Relaxed structures: Fm-3m LaTe(100) on R-3m CdCl2(0001)

3 cells of LaTe(100) on 5 of CdCl2(0001), with [001] along [10-10]; the film is strained by +2.9% and −1.0% in the plane and +0.0% along its normal. The learned potential PET-MAD placed the film on the substrate, for up to three pairs of terminations. DFT then relaxed up to 6 Å on each side of the interface, with the rest of the substrate held and the rest of the film rigid, and the same atoms of each slab alone.

The interface (20 Cd, 40 Cl, 12 La and 12 Te atoms), relaxed in r2SCAN+rVV10:
84
Lattice="0 6.6513 0 -9.6003 -3.3256 0 0 0 48" pbc="T T F"
Cl -7.683 -2.219 7.335
Cl -5.763 1.106 7.335
Cl -1.923 1.107 7.335
Cl -3.843 4.432 7.335
Cl -0.003 4.432 7.335
Cd -7.682 -0.001 8.778
Cd -3.842 -0.001 8.778
Cd -0.002 -0.001 8.778
Cd -5.762 3.325 8.778
Cd -1.922 3.325 8.778
Cl -5.763 -1.109 10.214
Cl -7.683 2.217 10.214
Cl -3.843 2.217 10.214
Cl -0.003 2.217 10.214
Cl -1.923 5.542 10.214
Cl -7.68 0 13.175
Cl -3.84 0 13.175
Cl 0 0 13.175
Cl -5.76 3.326 13.175
Cl -1.92 3.326 13.175
Cd -5.76 -1.109 14.615
Cd -7.68 2.217 14.615
Cd -3.84 2.217 14.615
Cd 0 2.217 14.615
Cd -1.92 5.543 14.615
Cl -7.68 -2.217 16.054
Cl -5.76 1.109 16.054
Cl -1.92 1.109 16.054
Cl -3.84 4.434 16.054
Cl 0 4.434 16.054
Cl -5.76 -1.109 18.968
Cl -7.68 2.217 18.968
Cl -3.84 2.217 18.968
Cl 0 2.217 18.968
Cl -1.92 5.543 18.968
Cd -7.68 -2.217 20.407
Cd -5.76 1.109 20.407
Cd -1.92 1.109 20.407
Cd -3.84 4.434 20.407
Cd 0 4.434 20.407
Cl -7.68 0 21.846
Cl -3.84 0 21.846
Cl 0 0 21.846
Cl -5.76 3.326 21.846
Cl -1.92 3.326 21.846
Cl -1.968 1.093 24.614
Cl -9.455 1.098 24.659
Cl -3.961 4.437 24.836
Cl -7.521 -2.199 24.9
Cl -5.756 1.15 24.994
Cd -1.89 3.342 25.892
Cd -9.58 -3.305 25.951
Cd -3.785 0.018 26.219
Cd -7.681 0.015 26.333
Cd -5.721 3.318 26.592
Cl -1.818 5.494 27.423
Cl -0.099 2.181 27.485
Cl -3.528 2.215 27.785
Cl -7.926 2.241 27.875
Cl -5.687 -0.975 27.975
Te -8.75 -0.905 30.874
Te -5.56 2.43 30.881
La -2.371 2.415 30.937
Te -2.36 5.747 30.862
La -5.558 -0.901 31.032
La -8.742 2.415 30.969
La -8.745 -0.897 34.112
La -5.554 2.406 34.12
La -2.354 5.744 34.105
Te -5.552 -0.916 34.218
Te -8.754 2.424 34.178
Te -2.349 2.418 34.154
Te -8.763 -0.914 37.318
Te -5.563 2.412 37.318
Te -2.363 5.738 37.318
La -5.564 -0.914 37.469
La -8.764 2.412 37.469
La -2.364 2.412 37.469
La -8.766 -0.914 40.385
La -5.566 2.412 40.385
La -2.366 5.738 40.385
Te -5.565 -0.913 40.793
Te -8.765 2.412 40.793
Te -2.365 2.412 40.793

The strained slab of Fm-3m LaTe(100) alone (12 La and 12 Te atoms), relaxed in r2SCAN+rVV10:
24
Lattice="0 6.6513 0 -9.6003 -3.3256 0 0 0 23.04" pbc="T T F"
Te -8.738 -0.915 6.466
Te -5.537 2.442 6.47
Te -2.338 5.755 6.468
La -5.539 -0.876 6.893
La -8.738 2.401 6.892
La -2.336 2.43 6.892
La -8.734 -0.922 9.782
La -5.541 2.462 9.785
La -2.338 5.738 9.784
Te -5.536 -0.884 10.004
Te -8.739 2.419 10.003
Te -2.337 2.416 10.002
Te -8.743 -0.901 13.063
Te -5.543 2.424 13.063
Te -2.343 5.75 13.063
La -5.544 -0.901 13.213
La -8.744 2.424 13.213
La -2.344 2.425 13.213
La -8.746 -0.901 16.129
La -5.546 2.425 16.129
La -2.346 5.75 16.129
Te -5.545 -0.901 16.538
Te -8.745 2.425 16.538
Te -2.345 2.425 16.538
